Relaxed structures from a DFT study of these cases:
- MoCl5 adsorbed on a full inhibitor layer of iodoethane (bound by EtI + H* → C2H5* + HI; 4.5 per nm²) on amorphous Al2O3 with 7.2 OH per nm²
- the reaction O-H* + MoCl5 → O-MoCl4* + HCl at a full inhibitor layer of iodoethane (bound by EtI + H* → C2H5* + HI; 4.5 per nm²) on amorphous Al2O3 with 7.2 OH per nm²
- the reaction O-[C2H5]* + MoCl5 → O-MoCl4* + [C2H5]Cl at a full inhibitor layer of iodoethane (bound by EtI + H* → C2H5* + HI; 4.5 per nm²) on amorphous Al2O3 with 7.2 OH per nm²
- MoCl5 adsorbed on a full inhibitor layer of iodoethane (bound by EtI + H* → C2H5* + HI; 4.5 per nm²), less one molecule per cell, on amorphous Al2O3 with 7.2 OH per nm²
- the reaction MoCl5 → MoCl4* + Cl* at a full inhibitor layer of iodoethane (bound by EtI + H* → C2H5* + HI; 4.5 per nm²), less one molecule per cell, on amorphous Al2O3 with 7.2 OH per nm²
- the reaction O-H* + MoCl5 → O-MoCl4* + HCl at a full inhibitor layer of iodoethane (bound by EtI + H* → C2H5* + HI; 4.5 per nm²), less one molecule per cell, on amorphous Al2O3 with 7.2 OH per nm²
- the reaction O-[C2H5]* + MoCl5 → O-MoCl4* + [C2H5]Cl at a full inhibitor layer of iodoethane (bound by EtI + H* → C2H5* + HI; 4.5 per nm²), less one molecule per cell, on amorphous Al2O3 with 7.2 OH per nm²

They can include metastable forms and reference structures, such as a clean host or a free molecule. Learned potentials proposed many of the starting structures, and made any amorphous part.

A slab (Al36C8H30O61), relaxed in r2SCAN+rVV10 with the first 52 atoms held:
135
Lattice="10.3634 0 0 -0.0736 10.699 0 0 0 27.5" pbc="T T F"
H 0.559 4.656 6
H 9.607 0.713 6.199
H 5.632 10.403 6.731
O 0.467 5.129 6.829
O 9.748 10.666 6.761
H 9.216 6.821 7.071
O 5.081 10.394 7.52
H 5.85 3.325 7.611
H 1.074 0.032 7.696
O 8.667 6.339 7.703
O 9.895 2.857 7.856
O 7.309 9.059 7.923
O 7.394 1.112 8.008
O 5.21 2.731 8.013
O 2.407 3.369 8.13
Al 9.449 4.684 8.081
Al 1.776 5.05 8.104
O 2.843 6.349 8.106
Al 8.641 10.293 8.097
O 1.708 0.529 8.281
Al 1.059 2.227 8.485
Al 5.694 1.061 8.626
O 7.882 4.029 8.639
O 9.609 8.793 8.656
Al 8.473 2.212 8.85
Al 5.698 9.097 8.78
Al 8.071 7.672 8.858
O 3.776 9.044 9.201
Al 3.864 3.176 9.336
O 0.419 4.942 9.326
O 9.387 0.712 9.424
Al 3.141 7.388 9.432
O 4.031 1.361 9.509
O 6.329 7.542 9.528
Al 2.936 10.63 9.5
O 5.972 10.427 9.972
Al 6.879 4.149 10.114
O 0.801 2.328 10.245
O 5.134 4.168 10.174
Al 10.305 8.272 10.16
O 1.593 7.613 10.329
O 9.011 7.104 10.36
O 7.605 2.534 10.503
O 2.728 4.054 10.619
Al 0.226 0.58 10.739
O 4.096 6.629 10.674
Al 0.954 4.024 10.781
O 1.936 10.629 10.955
O 7.274 5.504 11.122
Al 5.875 6.843 11.183
O 9.971 9.604 11.252
Al 4.009 4.947 11.604
Al 5.887 10.117 11.642
Al 8.893 5.936 11.7
O 10.059 4.553 11.955
Al 8.008 1.815 12.089
Al 1.987 7.266 12.083
O 9.739 1.33 12.205
O 6.376 8.447 12.199
O 4.389 10.526 12.503
O 6.891 0.543 12.579
O 2.477 5.649 12.569
O 5.234 5.971 12.623
O 0.264 7.415 12.652
Al 2.552 10.394 12.691
O 4.504 3.564 12.76
Al 10.096 9.119 12.896
O 2.721 8.534 13.07
O 7.608 3.123 13.168
O 2.304 1.424 13.312
O 8.617 5.929 13.514
O 0.87 10.228 13.542
Al 0.394 1.214 13.701
Al 3.487 2.582 13.824
Al 5.996 3.329 13.771
Al 9.699 4.372 13.811
Al 7.069 8.511 13.884
Al 5.35 0.227 14.048
O 8.823 8.589 13.966
O 0.319 2.926 14.318
Al 2.279 5.353 14.314
Al 5.123 6.149 14.327
O 5.064 1.907 14.488
O 0.561 5.532 14.542
Al 9.952 7.047 14.454
H 1.258 3.251 14.658
O 2.634 3.739 14.795
O 6.504 7.133 14.803
O 6.63 9.995 14.8
O 9.391 0.94 14.911
O 6.028 4.708 14.913
O 3.485 6.58 14.875
Al 2.834 8.343 14.946
O 3.883 9.986 14.907
Al 7.625 5.598 15.064
O 0.95 8.065 15.198
O 8.65 4.118 15.322
Al 8.056 10.667 15.689
Al 9.165 2.507 15.856
H 0.665 8.659 15.908
H 3.878 10.07 15.879
O 8.854 6.691 15.952
H 1.551 0.795 16.207
O 7.633 1.567 16.422
O 3.048 8.613 16.689
H 8.441 8.609 16.704
O 8.648 9.539 16.841
H 4.996 1.044 16.969
H 2.401 2.156 16.969
H 10.077 5.401 17.038
C 1.79 1.272 17.166
O 10.166 2.671 17.239
C 9.428 6.263 17.211
H 2.092 6.887 17.323
H 6.508 2.895 17.503
C 6.876 1.869 17.604
H 10.026 7.093 17.595
H 2.373 0.546 17.738
C 2.71 7.713 17.711
C 5.719 0.912 17.776
H 7.725 5.078 17.798
H 5.991 10.574 17.794
C 0.519 1.66 17.907
H 10.262 0.763 18.056
H 3.623 7.249 18.113
C 8.319 5.918 18.176
H 7.661 6.772 18.347
H 7.554 1.829 18.462
H 1.049 8.886 18.454
H 5.206 1.11 18.718
C 1.964 8.417 18.829
H 0.787 2.031 18.905
H 8.736 5.602 19.134
H 2.586 9.203 19.263
H 1.692 7.716 19.622

A slab (Al36C8H30O61), relaxed in r2SCAN+rVV10 with the first 52 atoms held:
135
Lattice="10.3634 0 0 -0.0736 10.699 0 0 0 27.5" pbc="T T F"
H 0.559 4.656 6
H 9.607 0.713 6.199
H 5.632 10.403 6.731
O 0.467 5.129 6.829
O 9.748 10.666 6.761
H 9.216 6.821 7.071
O 5.081 10.394 7.52
H 5.85 3.325 7.611
H 1.074 0.032 7.696
O 8.667 6.339 7.703
O 9.895 2.857 7.856
O 7.309 9.059 7.923
O 7.394 1.112 8.008
O 5.21 2.731 8.013
O 2.407 3.369 8.13
Al 9.449 4.684 8.081
Al 1.776 5.05 8.104
O 2.843 6.349 8.106
Al 8.641 10.293 8.097
O 1.708 0.529 8.281
Al 1.059 2.227 8.485
Al 5.694 1.061 8.626
O 7.882 4.029 8.639
O 9.609 8.793 8.656
Al 8.473 2.212 8.85
Al 5.698 9.097 8.78
Al 8.071 7.672 8.858
O 3.776 9.044 9.201
Al 3.864 3.176 9.336
O 0.419 4.942 9.326
O 9.387 0.712 9.424
Al 3.141 7.388 9.432
O 4.031 1.361 9.509
O 6.329 7.542 9.528
Al 2.936 10.63 9.5
O 5.972 10.427 9.972
Al 6.879 4.149 10.114
O 0.801 2.328 10.245
O 5.134 4.168 10.174
Al 10.305 8.272 10.16
O 1.593 7.613 10.329
O 9.011 7.104 10.36
O 7.605 2.534 10.503
O 2.728 4.054 10.619
Al 0.226 0.58 10.739
O 4.096 6.629 10.674
Al 0.954 4.024 10.781
O 1.936 10.629 10.955
O 7.274 5.504 11.122
Al 5.875 6.843 11.183
O 9.971 9.604 11.252
Al 4.009 4.947 11.604
Al 5.877 10.114 11.643
Al 8.896 5.929 11.705
O 10.076 4.554 11.968
Al 7.997 1.811 12.094
Al 1.984 7.279 12.078
O 9.726 1.329 12.188
O 6.369 8.449 12.206
O 4.378 10.537 12.504
O 6.871 0.54 12.594
O 2.476 5.655 12.562
O 5.23 5.968 12.618
O 0.274 7.429 12.661
Al 2.541 10.401 12.689
O 4.486 3.592 12.794
Al 10.095 9.136 12.903
O 2.73 8.535 13.071
O 7.584 3.116 13.166
O 2.285 1.445 13.284
O 8.628 5.932 13.511
O 0.876 10.246 13.538
Al 0.352 1.233 13.705
Al 3.499 2.542 13.779
Al 5.996 3.33 13.8
Al 9.724 4.358 13.844
Al 7.076 8.512 13.895
Al 5.359 0.222 14.046
O 8.824 8.601 13.965
Al 2.267 5.398 14.291
Al 5.13 6.155 14.319
O 0.236 2.891 14.396
O 5.043 1.903 14.489
Al 9.942 7.058 14.456
O 0.572 5.541 14.564
H 1.616 3.34 14.805
O 2.585 3.718 14.779
O 6.496 7.133 14.793
O 6.613 9.977 14.824
O 9.343 0.864 14.863
O 6.012 4.713 14.925
O 3.487 6.567 14.879
Al 2.834 8.355 14.94
O 3.871 9.999 14.906
Al 7.628 5.608 15.067
O 0.96 8.071 15.19
O 8.638 4.145 15.334
Al 8.078 0.002 15.715
Al 9.185 2.495 15.752
O 8.846 6.714 15.909
H 0.69 8.624 15.935
H 3.877 10.076 15.879
H 1.901 1.392 16.243
O 7.558 1.658 16.282
O 3.045 8.612 16.685
H 5.034 0.924 17.033
O 8.531 9.662 16.986
H 1.221 3.693 17.072
H 6.334 3.009 17.216
C 9.288 6.474 17.247
C 1.931 1.672 17.302
O 9.982 2.397 17.287
H 9.979 5.623 17.252
C 6.818 2.054 17.444
H 2.058 6.915 17.353
H 2.949 1.994 17.536
C 0.926 2.774 17.606
H 9.81 7.369 17.592
C 2.753 7.696 17.705
H 9.035 10.116 17.666
C 5.786 1.014 17.819
H 7.566 5.296 17.795
H 1.707 0.773 17.88
H 6.25 0.039 17.984
H 3.671 7.174 18.014
C 8.087 6.204 18.124
H 7.401 7.052 18.089
H 7.53 2.214 18.26
H 1.209 8.897 18.621
H 5.273 1.306 18.737
H 0.978 3.015 18.677
C 2.145 8.404 18.901
H 8.391 6.036 19.158
H 2.828 9.171 19.272
H 1.934 7.702 19.711

A slab (Al36C8Cl5H30MoO61, net moment 1 μB), relaxed in r2SCAN+rVV10 with the first 52 atoms held:
141
Lattice="10.3634 0 0 -0.0736 10.699 0 0 0 30" pbc="T T F"
H 0.559 4.656 6
H 9.607 0.713 6.199
H 5.632 10.403 6.731
O 0.467 5.129 6.829
O 9.748 10.666 6.761
H 9.216 6.821 7.071
O 5.081 10.394 7.52
H 5.85 3.325 7.611
H 1.074 0.032 7.696
O 8.667 6.339 7.703
O 9.895 2.857 7.856
O 7.309 9.059 7.923
O 7.394 1.112 8.008
O 5.21 2.731 8.013
O 2.407 3.369 8.13
Al 9.449 4.684 8.081
Al 1.776 5.05 8.104
O 2.843 6.349 8.106
Al 8.641 10.293 8.097
O 1.708 0.529 8.281
Al 1.059 2.227 8.485
Al 5.694 1.061 8.626
O 7.882 4.029 8.639
O 9.609 8.793 8.656
Al 8.473 2.212 8.85
Al 5.698 9.097 8.78
Al 8.071 7.672 8.858
O 3.776 9.044 9.201
Al 3.864 3.176 9.336
O 0.419 4.942 9.326
O 9.387 0.712 9.424
Al 3.141 7.388 9.432
O 4.031 1.361 9.509
O 6.329 7.542 9.528
Al 2.936 10.63 9.5
O 5.972 10.427 9.972
Al 6.879 4.149 10.114
O 0.801 2.328 10.245
O 5.134 4.168 10.174
Al 10.305 8.272 10.16
O 1.593 7.613 10.329
O 9.011 7.104 10.36
O 7.605 2.534 10.503
O 2.728 4.054 10.619
Al 0.226 0.58 10.739
O 4.096 6.629 10.674
Al 0.954 4.024 10.781
O 1.936 10.629 10.955
O 7.274 5.504 11.122
Al 5.875 6.843 11.183
O 9.971 9.604 11.252
Al 4.009 4.947 11.604
Al 5.882 10.116 11.643
Al 8.888 5.93 11.712
O 10.074 4.556 11.97
Al 8.001 1.807 12.086
Al 1.991 7.286 12.081
O 9.727 1.324 12.192
O 6.368 8.447 12.205
O 2.46 5.648 12.538
O 4.369 10.551 12.478
O 6.887 0.541 12.572
O 5.237 5.961 12.612
O 0.297 7.452 12.712
Al 2.534 10.394 12.707
O 4.487 3.592 12.783
Al 10.076 9.143 12.907
O 2.752 8.527 13.073
O 7.603 3.098 13.189
O 2.258 1.461 13.261
O 8.636 5.938 13.52
O 0.867 10.239 13.546
Al 0.347 1.22 13.703
Al 3.493 2.538 13.756
Al 5.999 3.336 13.787
Al 9.72 4.379 13.841
Al 7.068 8.517 13.896
Al 5.278 0.227 14.043
O 8.819 8.609 13.986
Al 2.268 5.396 14.265
Al 5.147 6.143 14.315
O 0.188 2.872 14.41
O 5.04 1.918 14.479
Al 9.986 7.08 14.512
O 0.579 5.529 14.569
H 1.63 3.337 14.806
O 2.578 3.713 14.755
O 3.5 6.526 14.832
O 6.504 7.136 14.797
O 6.537 9.992 14.785
O 9.306 0.838 14.879
O 6.034 4.71 14.915
Al 2.89 8.326 14.943
O 3.729 10.128 14.857
Al 7.64 5.633 15.091
O 8.641 4.156 15.347
O 1.05 8.053 15.289
Al 7.972 0.032 15.693
Al 9.125 2.492 15.655
H 3.773 10.117 15.84
O 8.885 6.691 15.937
H 1.894 1.422 16.021
H 0.876 8.381 16.188
O 7.57 1.694 16.318
O 3.448 8.528 16.593
H 6.051 2.953 16.897
H 1.242 3.721 16.954
C 2.029 1.692 17.072
H 3.057 2.036 17.205
O 10.052 2.423 17.246
H 9.985 5.49 17.215
H 4.348 6.778 17.22
H 5.304 0.558 17.297
C 9.304 6.346 17.276
Cl 8.372 9.441 17.261
C 6.701 2.208 17.362
C 1.084 2.789 17.496
C 3.786 7.632 17.629
H 1.895 0.793 17.676
H 7.539 5.165 17.685
H 9.835 7.197 17.705
C 5.905 1.114 18.025
H 9.75 1.826 18.003
H 7.335 2.713 18.097
C 8.087 6.019 18.107
H 2.876 7.225 18.09
H 7.421 6.881 18.17
H 5.552 8.705 18.229
H 6.55 0.409 18.548
H 1.165 2.984 18.565
C 4.625 8.335 18.674
Cl 1.103 9.207 18.747
H 5.217 1.547 18.754
H 8.378 5.743 19.122
H 4.074 9.177 19.097
O 9.518 1.016 19.295
H 4.884 7.653 19.487
Mo -0.052 10.627 20.261
Cl 2.119 0.943 20.526
Cl 8.939 8.786 20.627
Cl 9.97 0.518 22.437

A slab (Al36C8H30O61), relaxed in r2SCAN+rVV10 with the first 52 atoms held:
135
Lattice="10.3634 0 0 -0.0736 10.699 0 0 0 27.5" pbc="T T F"
H 0.559 4.656 6
H 9.607 0.713 6.199
H 5.632 10.403 6.731
O 0.467 5.129 6.829
O 9.748 10.666 6.761
H 9.216 6.821 7.071
O 5.081 10.394 7.52
H 5.85 3.325 7.611
H 1.074 0.032 7.696
O 8.667 6.339 7.703
O 9.895 2.857 7.856
O 7.309 9.059 7.923
O 7.394 1.112 8.008
O 5.21 2.731 8.013
O 2.407 3.369 8.13
Al 9.449 4.684 8.081
Al 1.776 5.05 8.104
O 2.843 6.349 8.106
Al 8.641 10.293 8.097
O 1.708 0.529 8.281
Al 1.059 2.227 8.485
Al 5.694 1.061 8.626
O 7.882 4.029 8.639
O 9.609 8.793 8.656
Al 8.473 2.212 8.85
Al 5.698 9.097 8.78
Al 8.071 7.672 8.858
O 3.776 9.044 9.201
Al 3.864 3.176 9.336
O 0.419 4.942 9.326
O 9.387 0.712 9.424
Al 3.141 7.388 9.432
O 4.031 1.361 9.509
O 6.329 7.542 9.528
Al 2.936 10.63 9.5
O 5.972 10.427 9.972
Al 6.879 4.149 10.114
O 0.801 2.328 10.245
O 5.134 4.168 10.174
Al 10.305 8.272 10.16
O 1.593 7.613 10.329
O 9.011 7.104 10.36
O 7.605 2.534 10.503
O 2.728 4.054 10.619
Al 0.226 0.58 10.739
O 4.096 6.629 10.674
Al 0.954 4.024 10.781
O 1.936 10.629 10.955
O 7.274 5.504 11.122
Al 5.875 6.843 11.183
O 9.971 9.604 11.252
Al 4.009 4.947 11.604
Al 5.888 10.117 11.641
Al 8.893 5.938 11.7
O 10.057 4.552 11.953
Al 8.009 1.816 12.089
Al 1.986 7.262 12.082
O 9.739 1.329 12.204
O 6.378 8.448 12.2
O 4.39 10.532 12.496
O 6.888 0.547 12.579
O 2.478 5.646 12.572
O 5.232 5.973 12.624
O 0.261 7.41 12.648
Al 2.556 10.393 12.692
O 4.503 3.564 12.762
Al 10.097 9.115 12.895
O 2.72 8.531 13.067
O 7.61 3.126 13.166
O 2.305 1.422 13.32
O 8.613 5.929 13.513
O 0.872 10.223 13.539
Al 0.395 1.209 13.7
Al 3.489 2.582 13.829
Al 5.997 3.331 13.772
Al 9.691 4.371 13.807
Al 7.069 8.514 13.887
Al 5.356 0.232 14.042
O 8.823 8.584 13.961
O 0.315 2.924 14.312
Al 2.275 5.352 14.317
Al 5.118 6.154 14.329
O 5.068 1.909 14.493
O 0.556 5.529 14.54
Al 9.948 7.044 14.453
H 1.253 3.252 14.653
O 2.629 3.736 14.8
O 6.5 7.136 14.802
O 6.636 10.001 14.802
O 9.396 0.937 14.908
O 6.023 4.711 14.912
O 3.478 6.583 14.883
Al 2.826 8.348 14.942
O 3.889 9.989 14.888
Al 7.62 5.6 15.064
O 0.944 8.06 15.196
O 8.644 4.119 15.32
Al 8.057 10.676 15.697
Al 9.175 2.51 15.841
H 0.649 8.675 15.883
H 3.865 10.068 15.861
O 8.849 6.69 15.952
O 7.639 1.588 16.408
H 1.305 1.263 16.631
H 8.445 8.612 16.701
O 3.034 8.67 16.676
O 8.661 9.54 16.835
H 10.062 5.392 17.038
H 5.14 0.682 17.113
O 10.223 2.653 17.193
C 9.416 6.255 17.212
H 6.273 2.858 17.262
H 2.092 6.978 17.411
C 0.899 1.769 17.53
C 6.825 1.953 17.534
H 2.45 3.261 17.546
H 10.015 7.082 17.601
H 7.703 5.075 17.787
C 2.622 7.88 17.759
C 5.873 0.842 17.906
H 6.338 10.609 18.091
H 0.523 0.965 18.178
C 2.028 2.51 18.218
C 8.3 5.911 18.169
H 0.824 9.022 18.189
H 7.643 6.768 18.337
H 3.505 7.525 18.309
H 7.495 2.189 18.368
H 2.82 1.817 18.51
C 1.727 8.671 18.697
H 5.327 1.106 18.813
H 1.658 3.012 19.114
H 8.71 5.594 19.129
H 2.258 9.55 19.068
H 1.422 8.064 19.554

A slab (Al36C8Cl5H30MoO61, net moment 1 μB), relaxed in r2SCAN+rVV10 with the first 52 atoms held:
141
Lattice="10.3634 0 0 -0.0736 10.699 0 0 0 30" pbc="T T F"
H 0.559 4.656 6
H 9.607 0.713 6.199
H 5.632 10.403 6.731
O 0.467 5.129 6.829
O 9.748 10.666 6.761
H 9.216 6.821 7.071
O 5.081 10.394 7.52
H 5.85 3.325 7.611
H 1.074 0.032 7.696
O 8.667 6.339 7.703
O 9.895 2.857 7.856
O 7.309 9.059 7.923
O 7.394 1.112 8.008
O 5.21 2.731 8.013
O 2.407 3.369 8.13
Al 9.449 4.684 8.081
Al 1.776 5.05 8.104
O 2.843 6.349 8.106
Al 8.641 10.293 8.097
O 1.708 0.529 8.281
Al 1.059 2.227 8.485
Al 5.694 1.061 8.626
O 7.882 4.029 8.639
O 9.609 8.793 8.656
Al 8.473 2.212 8.85
Al 5.698 9.097 8.78
Al 8.071 7.672 8.858
O 3.776 9.044 9.201
Al 3.864 3.176 9.336
O 0.419 4.942 9.326
O 9.387 0.712 9.424
Al 3.141 7.388 9.432
O 4.031 1.361 9.509
O 6.329 7.542 9.528
Al 2.936 10.63 9.5
O 5.972 10.427 9.972
Al 6.879 4.149 10.114
O 0.801 2.328 10.245
O 5.134 4.168 10.174
Al 10.305 8.272 10.16
O 1.593 7.613 10.329
O 9.011 7.104 10.36
O 7.605 2.534 10.503
O 2.728 4.054 10.619
Al 0.226 0.58 10.739
O 4.096 6.629 10.674
Al 0.954 4.024 10.781
O 1.936 10.629 10.955
O 7.274 5.504 11.122
Al 5.875 6.843 11.183
O 9.971 9.604 11.252
Al 4.009 4.947 11.604
Al 5.892 10.114 11.644
Al 8.887 5.934 11.696
O 10.058 4.549 11.953
Al 8.007 1.809 12.086
Al 1.991 7.274 12.084
O 9.739 1.32 12.226
O 6.39 8.453 12.215
O 2.467 5.647 12.549
O 4.389 10.535 12.496
O 6.904 0.526 12.59
O 5.238 5.965 12.612
O 0.279 7.441 12.678
Al 2.549 10.386 12.694
O 4.498 3.569 12.757
Al 10.087 9.132 12.901
O 2.746 8.532 13.066
O 7.599 3.118 13.15
O 2.296 1.418 13.313
O 8.623 5.957 13.494
O 0.874 10.22 13.549
Al 0.394 1.2 13.728
Al 3.487 2.573 13.805
Al 5.997 3.338 13.762
Al 9.7 4.387 13.803
Al 7.088 8.53 13.907
Al 5.33 0.228 14.047
O 8.84 8.631 14.013
Al 2.278 5.345 14.291
Al 5.134 6.149 14.314
O 0.301 2.913 14.359
O 5.066 1.913 14.472
O 0.567 5.529 14.532
Al 9.987 7.066 14.479
H 1.284 3.253 14.652
O 2.598 3.716 14.762
O 3.495 6.542 14.838
O 6.497 7.149 14.793
O 6.624 10.021 14.839
O 6.037 4.716 14.898
Al 2.88 8.312 14.941
O 3.875 10.004 14.905
O 9.41 0.918 14.991
Al 7.632 5.628 15.048
O 1.025 8.043 15.239
O 8.643 4.143 15.281
Al 8.029 0.116 15.712
Al 9.23 2.573 15.861
O 8.862 6.707 15.912
H 3.912 10.028 15.883
H 0.817 8.563 16.036
O 7.611 1.726 16.389
O 3.282 8.496 16.657
H 4.912 1.175 16.83
H 1.747 2.247 16.839
H 6.291 3.18 16.992
H 9.932 5.335 17.041
H 1.661 4.738 17.106
O 8.318 9.77 17.137
C 9.347 6.242 17.188
O 10.152 2.769 17.276
C 6.695 2.244 17.384
H 3.381 6.587 17.431
C 1.144 2.707 17.638
H 10.001 7.013 17.6
C 5.577 1.276 17.688
H 7.531 5.183 17.657
C 3.028 7.595 17.7
Cl 0.811 10.114 17.734
H 1.945 7.507 17.887
H 5.953 0.295 17.987
C 1.713 4.072 17.969
C 8.169 5.967 18.088
H 7.559 6.859 18.248
H 7.281 2.464 18.28
H 2.76 3.984 18.267
H 4.983 1.66 18.52
H 1.248 2.054 18.513
Mo 9.051 9.832 18.748
H 1.159 4.532 18.792
H 4.792 8.08 18.849
C 3.705 8.059 18.973
H 8.496 5.594 19.059
H 3.383 9.072 19.224
H 4.918 5.947 19.513
Cl 5.275 4.734 19.739
Cl 9.321 1.097 19.796
H 3.439 7.414 19.816
Cl 7.062 9.425 19.885
Cl 9.992 8.155 19.961

A slab (Al36C8Cl4H29MoO61, net moment 1 μB), relaxed in r2SCAN+rVV10 with the first 52 atoms held:
139
Lattice="10.3634 0 0 -0.0736 10.699 0 0 0 30" pbc="T T F"
H 0.559 4.656 6
H 9.607 0.713 6.199
H 5.632 10.403 6.731
O 0.467 5.129 6.829
O 9.748 10.666 6.761
H 9.216 6.821 7.071
O 5.081 10.394 7.52
H 5.85 3.325 7.611
H 1.074 0.032 7.696
O 8.667 6.339 7.703
O 9.895 2.857 7.856
O 7.309 9.059 7.923
O 7.394 1.112 8.008
O 5.21 2.731 8.013
O 2.407 3.369 8.13
Al 9.449 4.684 8.081
Al 1.776 5.05 8.104
O 2.843 6.349 8.106
Al 8.641 10.293 8.097
O 1.708 0.529 8.281
Al 1.059 2.227 8.485
Al 5.694 1.061 8.626
O 7.882 4.029 8.639
O 9.609 8.793 8.656
Al 8.473 2.212 8.85
Al 5.698 9.097 8.78
Al 8.071 7.672 8.858
O 3.776 9.044 9.201
Al 3.864 3.176 9.336
O 0.419 4.942 9.326
O 9.387 0.712 9.424
Al 3.141 7.388 9.432
O 4.031 1.361 9.509
O 6.329 7.542 9.528
Al 2.936 10.63 9.5
O 5.972 10.427 9.972
Al 6.879 4.149 10.114
O 0.801 2.328 10.245
O 5.134 4.168 10.174
Al 10.305 8.272 10.16
O 1.593 7.613 10.329
O 9.011 7.104 10.36
O 7.605 2.534 10.503
O 2.728 4.054 10.619
Al 0.226 0.58 10.739
O 4.096 6.629 10.674
Al 0.954 4.024 10.781
O 1.936 10.629 10.955
O 7.274 5.504 11.122
Al 5.875 6.843 11.183
O 9.971 9.604 11.252
Al 4.009 4.947 11.604
Al 5.893 10.114 11.645
Al 8.887 5.934 11.697
O 10.058 4.55 11.954
Al 8.008 1.809 12.086
Al 1.989 7.274 12.085
O 9.739 1.321 12.223
O 6.39 8.452 12.214
O 2.464 5.646 12.547
O 4.39 10.533 12.496
O 6.908 0.524 12.59
O 5.238 5.965 12.612
O 0.277 7.441 12.682
Al 2.55 10.386 12.695
O 4.5 3.57 12.755
Al 10.086 9.133 12.902
O 2.744 8.531 13.067
O 7.601 3.118 13.153
O 2.293 1.42 13.306
O 8.623 5.957 13.496
O 0.873 10.221 13.55
Al 0.392 1.201 13.724
Al 3.486 2.573 13.797
Al 5.997 3.336 13.764
Al 9.699 4.386 13.804
Al 7.086 8.527 13.905
O 8.839 8.633 14.018
Al 5.326 0.225 14.051
Al 2.276 5.345 14.289
Al 5.131 6.146 14.314
O 0.299 2.914 14.359
O 5.062 1.912 14.466
O 0.565 5.527 14.535
Al 9.987 7.066 14.485
H 1.285 3.253 14.649
O 2.596 3.715 14.756
O 3.492 6.54 14.836
O 6.494 7.146 14.79
O 6.622 10.015 14.84
O 6.034 4.713 14.901
Al 2.879 8.311 14.942
O 3.864 10.014 14.901
O 9.402 0.92 14.979
Al 7.628 5.626 15.044
O 1.025 8.04 15.245
O 8.641 4.144 15.285
Al 8.032 0.106 15.708
Al 9.217 2.568 15.854
O 8.854 6.707 15.914
H 3.899 10.031 15.88
H 0.827 8.542 16.056
O 7.593 1.719 16.375
O 3.289 8.503 16.65
H 4.841 1.305 16.791
H 1.733 2.246 16.783
H 1.616 4.738 17.085
H 9.869 5.335 17.091
H 6.371 3.15 17.19
C 9.302 6.258 17.207
O 8.336 9.813 17.163
O 10.142 2.736 17.275
C 6.716 2.144 17.444
H 3.4 6.584 17.398
C 5.539 1.213 17.623
C 1.144 2.689 17.601
H 9.965 7.022 17.618
H 5.856 0.172 17.73
H 7.456 5.246 17.665
C 3.097 7.596 17.705
Cl 0.84 10.073 17.775
C 1.701 4.06 17.935
H 2.03 7.538 17.977
C 8.098 6.03 18.089
H 2.759 3.984 18.202
H 7.502 6.938 18.206
H 7.314 2.201 18.357
H 5.007 1.471 18.54
H 1.278 2.028 18.465
H 4.961 8.05 18.679
H 1.163 4.5 18.778
Mo 9.066 9.895 18.778
C 3.896 8.024 18.916
H 8.4 5.683 19.077
H 3.594 9.024 19.235
H 3.744 7.335 19.75
Cl 9.473 1.128 19.86
Cl 7.049 9.64 19.903
Cl 9.89 8.165 19.991
